Relaxed structures from a DFT study of Cu on Ru's site at the top of the slip by [001] on (110) in RuAl (Pm-3m)

They can include metastable forms and reference structures, such as a clean host or a free molecule. Learned potentials proposed many of the starting structures, and made any amorphous part.

A guest at one site (Al60CuRu59, net moment 2.5 μB), relaxed in r2SCAN with the slip held:
120
Lattice="0 8.4377 0 -8.9495 0 0 -1.4916 0 21.4073" pbc="T T T"
Al -7.461 0 1.021
Al -4.474 0.001 1.015
Al -1.489 0 1.022
Ru -8.95 2.109 1.044
Ru -5.969 2.109 1.038
Ru -2.98 2.109 1.038
Al -7.461 4.219 1.021
Al -4.474 4.218 1.015
Al -1.489 4.219 1.022
Ru -8.949 6.328 1.041
Ru -5.966 6.328 1.043
Ru -2.982 6.328 1.042
Ru -5.964 -0.001 3.121
Ru -2.986 0 3.122
Al -4.475 2.109 3.144
Ru -8.949 4.222 3.13
Ru -5.964 4.22 3.121
Ru -2.986 4.219 3.122
Ru -8.949 8.434 3.13
Al -7.463 2.109 3.161
Al -1.487 2.109 3.162
Al -7.461 6.328 3.163
Al -4.474 6.328 3.164
Al -1.49 6.328 3.164
Al -7.452 0.003 5.228
Al -1.497 0.003 5.227
Al -7.452 4.216 5.228
Al -4.476 4.226 5.234
Al -1.497 4.216 5.227
Al -4.476 8.431 5.234
Ru -8.949 2.109 5.286
Ru -5.953 2.109 5.252
Ru -2.996 2.109 5.254
Ru -8.95 6.328 5.276
Ru -5.97 6.328 5.27
Ru -2.979 6.328 5.271
Ru -5.973 4.221 7.345
Ru -2.976 4.221 7.343
Ru -5.973 8.435 7.345
Ru -2.976 8.436 7.343
Ru -8.949 0.019 7.355
Al -7.407 2.109 7.356
Al -4.475 2.109 7.384
Al -1.542 2.109 7.354
Ru -8.949 4.2 7.355
Al -7.46 6.328 7.404
Al -4.476 6.328 7.387
Al -1.49 6.328 7.404
Al -4.473 0.001 9.302
Al -7.441 4.241 9.324
Al -4.473 4.218 9.302
Al -1.509 4.241 9.322
Al -7.441 8.416 9.324
Al -1.509 8.416 9.322
Cu -8.947 2.109 9.472
Ru -5.97 2.109 9.614
Ru -2.978 2.109 9.61
Ru -8.952 6.328 9.629
Ru -5.954 6.328 9.634
Ru -2.997 6.328 9.632
Ru -4.476 0.002 11.739
Ru -4.476 4.217 11.739
Ru -7.417 4.239 11.772
Ru -1.53 4.239 11.768
Ru -7.417 8.418 11.772
Ru -1.53 8.418 11.768
Al -8.951 2.109 11.966
Al -2.993 2.109 12.048
Al -5.958 2.109 12.05
Al -8.949 6.328 12.07
Al -5.953 6.328 12.079
Al -2.997 6.328 12.077
Al -8.949 0 13.945
Al -8.949 4.219 13.945
Al -5.964 0.003 13.981
Al -2.984 0.003 13.979
Ru -7.47 2.109 13.995
Ru -4.475 2.109 14.023
Ru -1.482 2.109 13.995
Al -5.964 4.216 13.981
Al -2.984 4.216 13.979
Ru -7.459 6.328 14.041
Ru -4.474 6.328 14.047
Ru -1.493 6.328 14.04
Ru -7.464 0.003 16.09
Ru -4.475 0.004 16.097
Ru -1.485 0.001 16.089
Al -8.951 2.109 16.118
Al -5.976 2.109 16.124
Al -2.973 2.109 16.123
Ru -7.464 4.216 16.09
Ru -4.475 4.215 16.097
Ru -1.485 4.218 16.089
Al -8.949 6.328 16.142
Al -5.969 6.328 16.146
Al -2.981 6.328 16.147
Al -5.969 0.002 18.202
Al -2.979 0.001 18.2
Ru -7.461 2.109 18.235
Ru -4.475 2.109 18.233
Ru -1.49 2.109 18.233
Al -8.95 4.22 18.204
Al -5.969 4.217 18.202
Al -2.979 4.218 18.2
Ru -7.457 6.328 18.243
Ru -4.475 6.328 18.245
Ru -1.491 6.328 18.241
Al -8.95 8.437 18.204
Ru -7.459 0.001 20.321
Ru -4.474 0.001 20.32
Ru -1.492 0 20.321
Al -8.952 2.109 20.343
Al -5.966 2.109 20.34
Al -2.98 2.109 20.339
Ru -7.459 4.218 20.321
Ru -4.474 4.218 20.32
Ru -1.492 4.219 20.321
Al -8.95 6.328 20.345
Al -5.966 6.328 20.347
Al -2.982 6.328 20.345

A guest at one site (Al60CuRu59, net moment 4.6 μB), relaxed in r2SCAN with the slip held:
120
Lattice="0 8.4377 0 -8.9495 0 0 -1.4916 0 21.4073" pbc="T T T"
Al -7.465 0 1.013
Al -4.476 0 0.994
Al -1.485 0 1.014
Ru -8.949 2.113 1.044
Ru -5.967 2.111 1.044
Ru -2.983 2.11 1.043
Al -7.466 4.219 1.03
Al -4.475 4.219 1.023
Al -1.484 4.219 1.03
Ru -8.949 6.324 1.044
Ru -5.967 6.327 1.044
Ru -2.983 6.327 1.043
Ru -8.95 0 3.123
Ru -5.951 0 3.096
Ru -2.999 0 3.096
Ru -8.95 4.219 3.146
Ru -5.969 4.219 3.125
Ru -2.979 4.219 3.126
Al -7.461 2.11 3.167
Al -4.474 2.118 3.166
Al -1.488 2.11 3.166
Al -7.461 6.328 3.167
Al -4.474 6.319 3.166
Al -1.488 6.328 3.166
Al -7.419 0 5.163
Al -4.475 0 5.216
Al -1.53 0 5.16
Al -7.465 4.219 5.241
Al -4.475 4.219 5.225
Al -1.485 4.219 5.242
Ru -8.949 2.07 5.308
Ru -5.97 2.108 5.275
Ru -2.98 2.107 5.275
Ru -5.97 6.33 5.275
Ru -2.98 6.33 5.275
Ru -8.949 6.367 5.308
Cu -8.947 0 7.281
Ru -6.015 0 7.329
Ru -2.932 0 7.328
Ru -5.954 4.219 7.347
Ru -2.995 4.219 7.347
Al -7.436 2.15 7.398
Al -4.476 2.101 7.388
Al -1.515 2.151 7.397
Ru -8.949 4.219 7.364
Al -7.436 6.288 7.398
Al -4.476 6.337 7.388
Al -1.515 6.286 7.397
Al -7.455 0 9.31
Al -4.473 0 9.284
Al -1.492 0 9.312
Al -7.451 4.219 9.325
Al -4.474 4.219 9.315
Al -1.497 4.219 9.325
Ru -8.952 2.078 9.604
Ru -5.969 2.1 9.605
Ru -2.981 2.1 9.604
Ru -5.969 6.337 9.605
Ru -2.981 6.338 9.604
Ru -8.952 6.359 9.604
Ru -7.465 0 11.745
Ru -4.474 0 11.735
Ru -1.488 0 11.746
Ru -4.474 4.219 11.749
Ru -7.458 4.219 11.77
Ru -1.485 4.219 11.769
Al -8.95 2.114 12.05
Al -5.967 2.109 12.052
Al -2.983 2.111 12.052
Al -8.95 6.324 12.05
Al -5.967 6.329 12.052
Al -2.983 6.327 12.052
Al -8.949 0 13.973
Al -5.966 0 13.967
Al -2.983 0 13.969
Ru -7.459 2.109 14.022
Ru -4.476 2.109 14.02
Ru -1.492 2.109 14.022
Al -8.949 4.219 13.985
Al -5.963 4.219 13.977
Al -2.984 4.219 13.978
Ru -7.459 6.329 14.022
Ru -4.476 6.329 14.02
Ru -1.492 6.329 14.022
Ru -7.458 0 16.09
Ru -4.477 0 16.089
Ru -1.492 0 16.09
Al -8.949 2.11 16.134
Al -5.966 2.109 16.135
Al -2.984 2.109 16.134
Ru -7.455 4.219 16.097
Ru -4.475 4.219 16.096
Ru -1.493 4.219 16.097
Al -8.949 6.327 16.134
Al -5.966 6.329 16.135
Al -2.984 6.329 16.134
Al -8.949 0 18.196
Al -5.966 0 18.2
Al -2.984 0 18.196
Ru -7.458 2.11 18.241
Ru -4.474 2.11 18.241
Ru -1.492 2.11 18.24
Al -8.949 4.219 18.202
Al -5.966 4.219 18.207
Al -2.984 4.219 18.204
Ru -7.458 6.328 18.241
Ru -4.474 6.328 18.241
Ru -1.492 6.328 18.24
Ru -7.462 0 20.315
Ru -4.471 0 20.315
Ru -1.492 0 20.315
Al -8.951 2.11 20.346
Al -5.966 2.109 20.345
Al -2.981 2.11 20.347
Ru -7.459 4.219 20.325
Ru -4.473 4.219 20.326
Ru -1.491 4.219 20.32
Al -8.951 6.328 20.346
Al -5.966 6.328 20.345
Al -2.981 6.327 20.347

A guest at one site (Al60CuRu59, net moment 5.1 μB), relaxed in r2SCAN with the slip held:
120
Lattice="0 8.4377 0 -8.9495 0 0 -1.4916 0 21.4073" pbc="T T T"
Al -7.466 0 1.029
Al -1.485 0 1.028
Ru -8.948 2.109 1.042
Ru -5.952 2.109 1.023
Ru -2.996 2.109 1.023
Al -7.466 4.219 1.029
Al -4.475 4.225 1.021
Al -1.485 4.219 1.028
Ru -5.97 6.328 1.035
Ru -2.98 6.328 1.035
Al -4.475 8.431 1.021
Ru -8.949 6.328 1.053
Ru -5.968 0.001 3.122
Ru -2.981 0.001 3.122
Al -7.423 2.109 3.11
Al -1.526 2.109 3.11
Ru -5.968 4.218 3.122
Ru -2.981 4.218 3.122
Al -4.474 6.328 3.142
Ru -8.95 0.036 3.165
Al -4.474 2.109 3.169
Ru -8.95 4.183 3.165
Al -7.462 6.328 3.161
Al -1.488 6.328 3.161
Al -4.474 0.027 5.225
Al -4.474 4.192 5.225
Al -7.424 4.269 5.226
Al -1.526 4.27 5.226
Al -7.424 8.387 5.226
Al -1.526 8.387 5.226
Cu -8.949 2.109 5.273
Ru -6.023 2.109 5.27
Ru -2.926 2.109 5.269
Ru -8.95 6.328 5.268
Ru -5.936 6.328 5.265
Ru -3.015 6.328 5.266
Ru -5.967 -0.001 7.339
Ru -8.949 0.054 7.302
Ru -8.949 4.165 7.302
Ru -5.967 4.219 7.339
Ru -2.981 4.22 7.34
Ru -2.981 8.436 7.34
Al -7.418 2.109 7.443
Al -4.475 2.109 7.374
Al -1.533 2.109 7.444
Al -7.467 6.328 7.372
Al -4.476 6.328 7.399
Al -1.484 6.328 7.372
Al -7.461 0.001 9.299
Al -1.488 0.002 9.298
Al -7.461 4.218 9.299
Al -4.474 4.227 9.307
Al -1.488 4.217 9.298
Al -4.474 8.43 9.307
Ru -8.95 2.109 9.61
Ru -5.947 2.109 9.625
Ru -3.003 2.109 9.625
Ru -8.952 6.328 9.597
Ru -5.973 6.328 9.612
Ru -2.977 6.328 9.611
Ru -1.489 -0.001 11.743
Ru -7.458 4.22 11.743
Ru -1.489 4.219 11.743
Ru -7.458 8.437 11.743
Ru -4.475 0.002 11.75
Ru -4.475 4.217 11.75
Al -8.95 6.328 12.049
Al -8.949 2.109 12.055
Al -5.969 2.109 12.063
Al -2.983 2.109 12.063
Al -5.965 6.328 12.056
Al -2.986 6.328 12.055
Al -5.966 -0.001 13.976
Al -2.982 -0.001 13.975
Ru -7.46 2.109 14.025
Ru -4.476 2.109 14.028
Ru -1.491 2.109 14.025
Al -8.949 4.22 13.973
Al -5.966 4.219 13.976
Al -2.982 4.219 13.975
Ru -7.459 6.328 14.021
Ru -4.476 6.328 14.025
Ru -1.492 6.328 14.021
Al -8.949 8.437 13.973
Ru -7.458 -0.001 16.094
Ru -4.475 0 16.095
Al -8.95 2.109 16.135
Al -5.967 2.109 16.138
Al -2.982 2.109 16.135
Ru -7.458 4.22 16.094
Ru -4.475 4.219 16.095
Ru -1.491 4.22 16.093
Al -8.949 6.328 16.134
Al -5.967 6.328 16.137
Al -2.984 6.328 16.134
Ru -1.491 8.436 16.093
Al -8.951 -0.001 18.203
Al -5.967 0.001 18.204
Al -2.982 -0.001 18.203
Ru -7.461 2.109 18.239
Ru -4.471 2.109 18.239
Ru -1.491 2.109 18.239
Al -8.951 4.22 18.203
Al -5.967 4.218 18.204
Al -2.982 4.219 18.203
Ru -7.459 6.328 18.243
Ru -4.474 6.328 18.243
Ru -1.492 6.328 18.238
Ru -4.474 -0.001 20.323
Al -8.955 2.109 20.344
Al -5.966 2.109 20.327
Al -2.977 2.109 20.344
Ru -7.46 4.22 20.323
Ru -4.474 4.22 20.323
Ru -1.492 4.222 20.323
Al -8.956 6.328 20.349
Al -5.966 6.328 20.344
Al -2.976 6.328 20.35
Ru -7.46 8.437 20.323
Ru -1.492 8.434 20.323

A guest at one site (Al60CuRu59, net moment 4.9 μB), relaxed in r2SCAN with the slip held:
120
Lattice="0 8.4377 0 -8.9495 0 0 -1.4916 0 21.4073" pbc="T T T"
Al -7.43 0 0.977
Al -4.475 0 1.032
Al -1.521 0 0.976
Ru -5.969 2.109 1.04
Ru -2.98 2.109 1.04
Al -7.465 4.219 1.025
Al -4.475 4.219 1
Al -1.485 4.219 1.025
Ru -5.969 6.328 1.04
Ru -2.98 6.328 1.04
Ru -8.949 2.073 1.074
Ru -8.949 6.364 1.074
Cu -8.95 0 3.128
Ru -6.022 0 3.123
Ru -2.926 0 3.124
Ru -8.95 4.219 3.128
Ru -5.935 4.219 3.12
Ru -3.016 4.219 3.12
Al -4.475 2.08 3.158
Al -7.429 2.155 3.157
Al -1.521 2.156 3.157
Al -7.429 6.283 3.157
Al -1.521 6.281 3.157
Al -4.475 6.357 3.158
Al -4.475 0 5.218
Ru -8.949 2.076 5.23
Al -7.458 4.219 5.222
Al -4.475 4.219 5.242
Al -1.492 4.219 5.222
Ru -8.949 6.362 5.23
Al -7.425 0 5.272
Al -1.523 0 5.274
Ru -5.968 2.109 5.265
Ru -2.982 2.109 5.266
Ru -5.968 6.329 5.265
Ru -2.982 6.329 5.266
Ru -8.948 0 7.338
Ru -8.949 4.219 7.325
Ru -5.967 4.219 7.341
Ru -2.981 4.219 7.341
Ru -5.955 0 7.352
Ru -2.992 0 7.353
Al -7.462 2.109 7.376
Al -4.476 2.113 7.385
Al -1.489 2.109 7.376
Al -7.462 6.329 7.376
Al -4.476 6.324 7.385
Al -1.489 6.329 7.376
Al -7.46 0 9.306
Al -4.474 0 9.322
Al -1.488 0 9.306
Al -7.46 4.219 9.299
Al -4.474 4.219 9.306
Al -1.488 4.219 9.298
Ru -8.951 2.114 9.606
Ru -5.969 2.11 9.615
Ru -2.981 2.111 9.616
Ru -8.951 6.324 9.606
Ru -5.969 6.327 9.615
Ru -2.981 6.327 9.616
Ru -7.453 0 11.747
Ru -1.491 0 11.747
Ru -7.456 4.219 11.743
Ru -4.476 4.219 11.749
Ru -1.493 4.219 11.742
Ru -4.476 0 11.759
Al -8.95 2.11 12.054
Al -5.967 2.11 12.058
Al -2.984 2.11 12.058
Al -8.95 6.328 12.054
Al -5.967 6.328 12.058
Al -2.984 6.328 12.058
Al -8.949 0 13.97
Al -5.966 0 13.978
Al -2.981 0 13.973
Ru -7.46 2.11 14.025
Ru -4.476 2.11 14.026
Ru -1.491 2.111 14.026
Al -8.947 4.219 13.969
Al -5.966 4.219 13.976
Al -2.984 4.219 13.972
Ru -7.46 6.327 14.025
Ru -4.476 6.328 14.026
Ru -1.491 6.327 14.026
Ru -7.462 0 16.092
Ru -4.472 0 16.093
Ru -1.491 0 16.092
Al -8.95 2.111 16.138
Al -5.966 2.109 16.137
Al -2.983 2.11 16.138
Ru -7.459 4.219 16.095
Ru -4.474 4.219 16.096
Ru -1.492 4.219 16.088
Al -8.95 6.327 16.138
Al -5.966 6.329 16.137
Al -2.983 6.328 16.138
Al -8.953 0 18.203
Al -5.966 0 18.188
Al -2.979 0 18.202
Ru -7.458 2.11 18.244
Ru -4.474 2.11 18.244
Ru -1.492 2.112 18.242
Al -8.957 4.219 18.204
Al -5.966 4.219 18.202
Al -2.976 4.219 18.205
Ru -7.458 6.327 18.244
Ru -4.474 6.327 18.244
Ru -1.492 6.326 18.242
Ru -7.445 0 20.306
Ru -4.488 0 20.307
Ru -1.492 0 20.323
Al -5.966 2.116 20.348
Ru -7.464 4.219 20.315
Ru -4.47 4.219 20.315
Ru -1.491 4.219 20.331
Al -5.966 6.321 20.348
Al -8.956 2.109 20.351
Al -2.976 2.109 20.352
Al -8.956 6.329 20.351
Al -2.976 6.328 20.352

A guest at one site (Al60CuRu59, net moment 4.7 μB), relaxed in r2SCAN with the slip held:
120
Lattice="0 8.4377 0 -8.9495 0 0 -1.4916 0 21.4073" pbc="T T T"
Al -4.475 0.025 1.018
Cu -8.951 2.109 1.04
Ru -6.019 2.109 1.039
Ru -2.929 2.109 1.04
Al -4.475 4.194 1.018
Al -7.432 4.263 1.019
Al -1.518 4.264 1.019
Ru -8.949 6.328 1.037
Ru -5.938 6.328 1.041
Ru -3.01 6.328 1.04
Al -7.432 8.393 1.019
Al -1.518 8.392 1.019
Ru -8.95 0.038 3.091
Ru -5.969 0 3.121
Ru -2.981 0.001 3.121
Al -4.475 2.109 3.149
Ru -8.95 4.181 3.091
Ru -5.969 4.218 3.121
Ru -2.981 4.218 3.121
Al -7.428 2.109 3.203
Al -1.522 2.109 3.204
Al -7.466 6.328 3.151
Al -4.474 6.328 3.174
Al -1.484 6.328 3.152
Al -7.464 0 5.22
Al -1.485 0 5.22
Al -7.464 4.219 5.22
Al -4.476 4.226 5.223
Al -1.485 4.219 5.22
Al -4.476 8.43 5.223
Ru -8.949 2.109 5.264
Ru -5.953 2.109 5.283
Ru -2.997 2.109 5.285
Ru -8.949 6.328 5.254
Ru -5.97 6.328 5.271
Ru -2.98 6.328 5.272
Ru -5.966 0 7.336
Ru -2.982 -0.001 7.334
Ru -8.948 4.222 7.336
Ru -5.966 4.219 7.336
Ru -2.982 4.219 7.334
Ru -8.948 8.434 7.336
Al -7.464 2.109 7.386
Al -4.477 2.109 7.406
Al -1.486 2.109 7.386
Al -7.465 6.328 7.382
Al -4.477 6.328 7.389
Al -1.486 6.328 7.381
Al -7.458 -0.001 9.304
Al -1.49 0 9.303
Al -7.458 4.219 9.304
Al -4.474 4.22 9.304
Al -1.49 4.219 9.303
Al -4.474 8.437 9.304
Ru -8.951 2.109 9.611
Ru -5.97 2.109 9.616
Ru -2.98 2.109 9.614
Ru -8.952 6.328 9.614
Ru -5.97 6.328 9.615
Ru -2.98 6.328 9.613
Ru -7.456 -0.001 11.749
Ru -4.475 0 11.748
Ru -7.456 4.219 11.749
Ru -4.475 4.219 11.748
Ru -1.491 4.22 11.746
Ru -1.491 8.436 11.746
Al -8.952 2.109 12.054
Al -5.967 2.109 12.057
Al -2.982 2.109 12.055
Al -8.95 6.328 12.057
Al -5.967 6.328 12.059
Al -2.984 6.328 12.057
Al -8.95 0 13.975
Al -5.965 0.001 13.976
Al -2.982 0 13.975
Ru -7.461 2.109 14.022
Ru -4.474 2.109 14.021
Ru -1.492 2.109 14.025
Al -8.95 4.219 13.975
Al -5.965 4.218 13.976
Al -2.982 4.219 13.975
Ru -7.459 6.328 14.027
Ru -4.475 6.328 14.026
Ru -1.492 6.328 14.024
Ru -7.458 -0.001 16.095
Al -8.953 2.109 16.135
Al -5.965 2.109 16.12
Al -2.981 2.109 16.135
Ru -7.458 4.22 16.095
Ru -4.474 4.22 16.096
Ru -1.492 4.221 16.095
Al -8.956 6.328 16.141
Al -5.966 6.328 16.137
Al -2.977 6.328 16.141
Ru -4.474 8.437 16.096
Ru -1.492 8.435 16.095
Al -8.956 0 18.21
Al -2.977 0 18.21
Ru -7.445 2.109 18.225
Ru -4.488 2.109 18.226
Ru -1.492 2.109 18.241
Al -8.956 4.219 18.21
Al -5.966 4.225 18.207
Al -2.977 4.219 18.21
Ru -7.46 6.328 18.237
Ru -4.472 6.328 18.237
Ru -1.491 6.328 18.248
Al -5.966 8.432 18.207
Ru -7.461 0.001 20.322
Ru -4.472 0.001 20.322
Al -8.921 2.109 20.299
Al -3.011 2.109 20.299
Ru -7.461 4.218 20.322
Ru -4.472 4.218 20.322
Al -8.954 6.328 20.346
Al -5.966 6.328 20.331
Al -2.978 6.328 20.346
Ru -1.491 0.031 20.355
Al -5.966 2.109 20.353
Ru -1.491 4.188 20.355
